Relaxed structures: P21/c Co2Al9(101) on Cmcm KCuO2(110)

1 cell of Co2Al9(101) on 2 of KCuO2(110), with [010] along [1-10]; the film is strained by −0.5% and −0.6% in the plane and +0.5% along its normal. The learned potential PET-MAD placed the film on the substrate, for up to three pairs of terminations. DFT then relaxed up to 6 Å on each side of the interface, with the rest of the substrate held and the rest of the film rigid, and the same atoms of each slab alone.

The interface (45 Al, 10 Co, 24 Cu, 24 K and 48 O atoms), relaxed in r2SCAN+rVV10:
151
Lattice="0 6.1815 0 -10.8126 0 0 0 0 50.4" pbc="T T F"
K -6.756 0.856 7.619
K -1.35 0.856 7.619
O -10.794 5.05 8.509
O -5.388 5.05 8.509
O -8.122 5.05 8.513
O -2.715 5.05 8.513
Cu -9.458 3.853 8.755
Cu -6.755 3.885 8.759
Cu -4.052 3.853 8.755
Cu -1.349 3.885 8.759
O -8.094 2.685 9.047
O -5.417 2.684 9.042
O -2.688 2.685 9.047
O -0.011 2.684 9.042
K -9.461 0.643 10.066
K -4.054 0.643 10.066
K -6.757 2.689 11.632
K -1.351 2.689 11.632
O -10.787 0.595 12.488
O -8.135 0.595 12.488
O -5.381 0.595 12.488
O -2.729 0.595 12.488
Cu -9.461 5.602 12.924
Cu -4.055 5.602 12.924
Cu -6.758 5.657 12.904
Cu -1.352 5.657 12.904
O -8.084 4.483 13.339
O -5.432 4.483 13.339
O -2.678 4.483 13.339
O -0.025 4.483 13.339
K -9.461 2.365 14.125
K -4.055 2.365 14.125
K -6.758 4.209 15.735
K -1.352 4.209 15.735
O -10.787 2.091 16.521
O -8.135 2.091 16.521
O -5.381 2.091 16.521
O -2.729 2.091 16.521
Cu -6.758 0.972 16.936
Cu -1.352 0.972 16.936
Cu -9.461 0.916 16.957
Cu -4.055 0.916 16.957
O -8.084 5.979 17.372
O -5.432 5.979 17.372
O -2.678 5.979 17.372
O -0.025 5.979 17.372
K -9.461 3.862 18.158
K -4.055 3.862 18.158
K -6.758 5.705 19.767
K -1.352 5.705 19.767
O -10.787 3.588 20.553
O -8.135 3.588 20.553
O -5.381 3.588 20.553
O -2.729 3.588 20.553
Cu -9.461 2.413 20.989
Cu -4.055 2.413 20.989
Cu -6.758 2.468 20.968
Cu -1.352 2.468 20.968
O -8.084 1.294 21.404
O -5.432 1.294 21.404
O -2.678 1.294 21.404
O -0.025 1.294 21.404
K -9.461 5.358 22.19
K -4.055 5.358 22.19
K -6.758 1.02 23.8
K -1.352 1.02 23.8
O -10.787 5.084 24.585
O -8.135 5.084 24.585
O -5.381 5.084 24.585
O -2.729 5.084 24.585
Cu -9.461 3.909 25.021
Cu -4.055 3.909 25.021
Cu -6.758 3.965 25.001
Cu -1.352 3.965 25.001
O -8.072 2.795 25.443
O -0.024 2.773 25.378
O -5.438 2.816 25.527
O -2.686 2.807 25.536
K -9.407 0.691 25.791
K -4.165 0.72 26.171
K -1.199 1.841 27.465
K -6.859 2.198 27.828
O -9.337 5.697 27.943
K -3.682 4.082 28.368
Cu -10.695 4.768 28.597
O -4.677 1.557 28.934
Cu -8.315 4.845 29.225
O -1.232 3.777 29.279
K -9.541 1.609 29.398
O -7.25 0.342 29.848
O -1.325 1.006 29.834
Cu -3.151 1.255 29.812
O -7.487 3.445 30.417
Cu -5.581 1.065 30.577
O -4.646 4.604 30.679
Al -0.765 3.885 30.935
Co -7.584 5.818 31.413
Al -1.198 0.86 31.536
Al -6.013 3.811 31.453
O -1.752 5.276 31.644
Al -8.805 3.76 31.686
Al -3.549 5.147 31.927
Al -4.089 1.858 32.373
Al -9.38 0.415 32.642
Co -10.578 2.463 32.673
Al -6.748 1.272 32.761
Al -1.898 3.036 33.316
Al -7.485 4.983 33.712
Co -3.997 3.825 33.83
Al -10.478 4.373 34.158
Al -4.971 5.939 34.196
Al -8.608 2.499 34.379
Al -2.379 5.409 34.653
Al -0.541 1.342 34.763
Al -5.958 2.883 34.807
Al -3.347 1.878 35.15
Co -6.98 0.742 35.153
Al -9.156 0.007 35.602
Co -0.523 5.471 36.134
Al -4.184 4.267 36.235
Al -1.531 3.304 36.503
Al -6.984 4.886 36.526
Al -5.163 0.696 36.835
Al -9.698 3.79 36.914
Al -2.499 0.228 37.231
Al -7.905 1.777 37.195
Al -10.689 1.184 37.525
Co -3.507 2.371 37.555
Al -5.696 3.097 38.022
Co -7.873 3.806 38.519
Al -0.683 4.983 38.561
Al -3.507 4.424 38.9
Al -8.87 5.933 38.899
Al -1.698 2.4 39.181
Al -6.198 5.482 39.254
Al -4.388 1.328 39.514
Al -9.809 2.813 39.592
Al -7.174 1.927 39.886
Co -0.042 0.691 40.003
Al -2.195 6.166 40.427
Co -4.357 5.523 40.91
Al -8.008 4.268 41.025
Al -0.027 4.743 41.236
Al -5.437 3.444 41.432
Al -8.974 0.667 41.549
Al -2.816 3.815 41.565
Al -0.901 2.002 41.832
Al -6.274 0.26 41.898
Al -3.762 1.345 42.162
Co -7.384 2.293 42.209
Al -9.495 3.019 42.828

The strained slab of P21/c Co2Al9(101) alone (45 Al and 10 Co atoms), relaxed in r2SCAN+rVV10:
55
Lattice="0 6.1815 0 -10.8126 0 0 0 0 25.6" pbc="T T F"
Co -7.871 5.123 7.13
Al -10.363 4.445 7.169
Al -8.335 2.871 7.398
Al -3.447 5.448 7.609
Al -5.862 4.031 7.673
Al -1.165 0.573 7.782
Al -9.36 0.449 8.101
Al -6.678 0.797 8.066
Al -4.159 1.73 8.183
Co -10.512 2.41 8.442
Al -1.842 3.188 8.526
Co -3.989 3.802 9.252
Al -7.757 4.901 9.448
Al -10.543 4.303 9.906
Al -5.042 5.893 9.875
Al -8.655 2.367 10.085
Al -2.327 5.457 10.139
Al -5.997 2.805 10.283
Al -0.594 1.391 10.429
Al -3.294 1.919 10.732
Co -7.018 0.687 10.781
Al -9.206 0.001 11.286
Al -4.18 4.238 11.791
Co -0.557 5.466 11.796
Al -1.55 3.327 12.145
Al -6.98 4.843 12.109
Al -5.179 0.696 12.449
Al -9.714 3.791 12.527
Al -2.515 0.229 12.844
Al -7.921 1.778 12.808
Al -10.705 1.184 13.138
Co -3.523 2.372 13.168
Al -5.712 3.098 13.636
Co -7.889 3.806 14.132
Al -0.699 4.983 14.174
Al -3.523 4.424 14.513
Al -8.886 5.933 14.512
Al -1.714 2.4 14.795
Al -6.214 5.483 14.867
Al -4.404 1.329 15.127
Al -9.825 2.814 15.206
Al -7.19 1.927 15.499
Co -0.058 0.691 15.617
Al -2.211 6.167 16.041
Co -4.373 5.524 16.523
Al -8.024 4.269 16.639
Al -0.043 4.744 16.85
Al -5.453 3.445 17.046
Al -8.99 0.667 17.162
Al -2.832 3.816 17.178
Al -0.917 2.003 17.446
Al -6.29 0.261 17.511
Al -3.778 1.346 17.776
Co -7.4 2.294 17.822
Al -9.511 3.019 18.442

The interface (45 Al, 10 Co, 24 Cu, 24 K and 48 O atoms), relaxed in r2SCAN+rVV10:
151
Lattice="0 6.1815 0 -10.8126 0 0 0 0 50.4" pbc="T T F"
K -6.756 0.856 7.565
K -1.35 0.856 7.565
O -10.794 5.05 8.455
O -5.388 5.05 8.455
O -8.122 5.05 8.459
O -2.715 5.05 8.459
Cu -9.458 3.853 8.7
Cu -6.755 3.885 8.705
Cu -4.052 3.853 8.7
Cu -1.349 3.885 8.705
O -8.094 2.685 8.993
O -5.417 2.684 8.988
O -2.688 2.685 8.993
O -0.011 2.684 8.988
K -9.461 0.643 10.012
K -4.054 0.643 10.012
K -6.757 2.689 11.578
K -1.351 2.689 11.578
O -10.787 0.595 12.434
O -8.135 0.595 12.434
O -5.381 0.595 12.434
O -2.729 0.595 12.434
Cu -6.758 5.657 12.849
Cu -1.352 5.657 12.849
Cu -9.461 5.602 12.87
Cu -4.055 5.602 12.87
O -8.084 4.483 13.285
O -5.432 4.483 13.285
O -2.678 4.483 13.285
O -0.025 4.483 13.285
K -9.461 2.365 14.071
K -4.055 2.365 14.071
K -6.758 4.209 15.681
K -1.352 4.209 15.681
O -10.787 2.091 16.466
O -8.135 2.091 16.466
O -5.381 2.091 16.466
O -2.729 2.091 16.466
Cu -9.461 0.916 16.902
Cu -4.055 0.916 16.902
Cu -6.758 0.972 16.882
Cu -1.352 0.972 16.882
O -8.084 5.979 17.318
O -5.432 5.979 17.318
O -2.678 5.979 17.318
O -0.025 5.979 17.318
K -9.461 3.862 18.104
K -4.055 3.862 18.104
K -6.758 5.705 19.713
K -1.352 5.705 19.713
O -10.787 3.588 20.499
O -8.135 3.588 20.499
O -5.381 3.588 20.499
O -2.729 3.588 20.499
Cu -9.461 2.413 20.935
Cu -4.055 2.413 20.935
Cu -6.758 2.468 20.914
Cu -1.352 2.468 20.914
O -8.084 1.294 21.35
O -5.432 1.294 21.35
O -2.678 1.294 21.35
O -0.025 1.294 21.35
K -9.461 5.358 22.136
K -4.055 5.358 22.136
K -6.758 1.02 23.746
K -1.352 1.02 23.746
O -10.787 5.084 24.531
O -8.135 5.084 24.531
O -5.381 5.084 24.531
O -2.729 5.084 24.531
Cu -6.758 3.965 24.947
Cu -1.352 3.965 24.947
Cu -9.461 3.909 24.967
Cu -4.055 3.909 24.967
O -8.086 2.802 25.393
O -2.68 2.796 25.405
O -0.024 2.804 25.426
O -5.441 2.834 25.47
K -4.133 0.681 25.96
K -9.371 0.64 26.215
K -1.424 2.224 27.661
K -7.214 3.201 27.845
O -4.614 0.377 28.394
O -10.639 0.37 28.476
Cu -6.375 0.312 28.651
O -8.086 0.72 28.651
Cu -9.286 5.716 29.389
K -4.316 2.731 29.624
Cu -3.888 5.709 29.749
K -9.861 2.547 29.998
O -8.095 4.447 30.02
Cu -0.853 0.185 30.06
O -2.054 1.642 30.246
O -10.629 4.931 30.705
O -5.711 4.425 31.307
O -2.986 4.985 31.25
Al -2.544 0.635 31.581
Al -7.49 4.472 31.621
Co -4.618 5.844 32.217
Al -0.133 5.464 32.361
Al -5.404 3.494 32.771
Al -2.796 4.131 32.843
Al -8.988 1.03 32.985
Al -6.423 0.83 33.114
Al -0.915 1.986 33.303
Al -3.832 1.567 33.523
Co -7.465 2.857 33.598
Al -9.6 3.52 33.888
Co -0.967 4.203 34.31
Al -4.683 5.428 34.555
Al -7.495 4.932 34.77
Al -2.038 0.078 34.915
Al -10.146 5.902 35.189
Al -5.711 2.873 35.337
Al -8.371 1.781 35.566
Al -2.959 3.32 35.583
Co -3.977 1.17 35.922
Al -0.307 2.361 35.854
Al -6.177 0.411 36.376
Al -1.112 4.725 36.925
Co -8.337 5.896 36.891
Al -9.332 3.771 37.237
Al -3.94 5.328 37.273
Al -2.159 1.135 37.557
Al -6.694 4.229 37.635
Al -10.315 0.679 37.885
Al -4.913 2.208 37.917
Al -7.678 1.592 38.251
Co -0.497 2.815 38.261
Al -2.668 3.53 38.751
Co -4.85 4.208 39.274
Al -8.566 5.472 39.327
Al -0.446 4.913 39.628
Al -5.877 0.148 39.745
Al -9.535 2.807 39.894
Al -3.215 5.901 39.935
Al -1.318 1.645 40.128
Al -6.828 3.263 40.183
Al -4.119 2.245 40.591
Co -7.865 1.172 40.797
Al -10.009 0.558 41.529
Co -1.353 5.964 41.603
Al -2.512 4.001 41.896
Al -7.703 5.288 41.915
Al -5.18 4.373 41.959
Al -10.678 4.122 42.241
Al -5.981 1.357 42.345
Al -8.413 2.785 42.432
Al -3.516 0.244 42.637
Al -1.483 1.835 42.85
Co -3.976 2.495 42.911

The strained slab of P21/c Co2Al9(101) alone (45 Al and 10 Co atoms), relaxed in r2SCAN+rVV10:
55
Lattice="0 6.1815 0 -10.8126 0 0 0 0 25.6" pbc="T T F"
Al -2.384 0.29 7.136
Al -8.064 4.781 7.763
Co -4.487 5.753 7.786
Al -5.6 3.719 8.086
Al -0.11 5.535 8.117
Al -2.921 4.132 8.4
Al -6.418 0.725 8.524
Al -8.975 1.037 8.485
Al -1.064 2.006 8.763
Al -3.865 1.539 8.95
Co -7.504 2.797 9.104
Al -9.677 3.438 9.457
Co -1.003 4.163 9.927
Al -4.7 5.399 10.107
Al -2.074 0.095 10.383
Al -7.484 4.826 10.426
Al -5.65 2.776 10.694
Al -10.151 5.869 10.766
Al -8.35 1.777 11.123
Al -3.004 3.254 11.078
Al -0.361 2.292 11.386
Co -4 1.113 11.497
Al -6.181 0.394 11.937
Al -1.175 4.673 12.444
Co -8.344 5.865 12.428
Al -9.374 3.746 12.773
Al -3.958 5.277 12.817
Al -2.176 1.083 13.1
Al -6.712 4.178 13.179
Al -10.332 0.627 13.428
Al -4.931 2.157 13.46
Al -7.695 1.54 13.795
Co -0.515 2.763 13.804
Al -2.686 3.478 14.295
Co -4.868 4.156 14.817
Al -8.584 5.42 14.871
Al -0.463 4.861 15.172
Al -5.894 0.096 15.288
Al -9.553 2.755 15.438
Al -3.232 5.849 15.478
Al -1.335 1.593 15.671
Al -6.846 3.211 15.726
Al -4.136 2.193 16.134
Co -7.882 1.12 16.341
Al -10.026 0.506 17.072
Co -1.37 5.912 17.147
Al -2.53 3.949 17.439
Al -5.197 4.321 17.502
Al -7.721 5.236 17.458
Al -10.696 4.07 17.785
Al -5.998 1.305 17.888
Al -8.43 2.733 17.976
Al -3.534 0.193 18.18
Al -1.501 1.784 18.393
Co -3.994 2.443 18.454
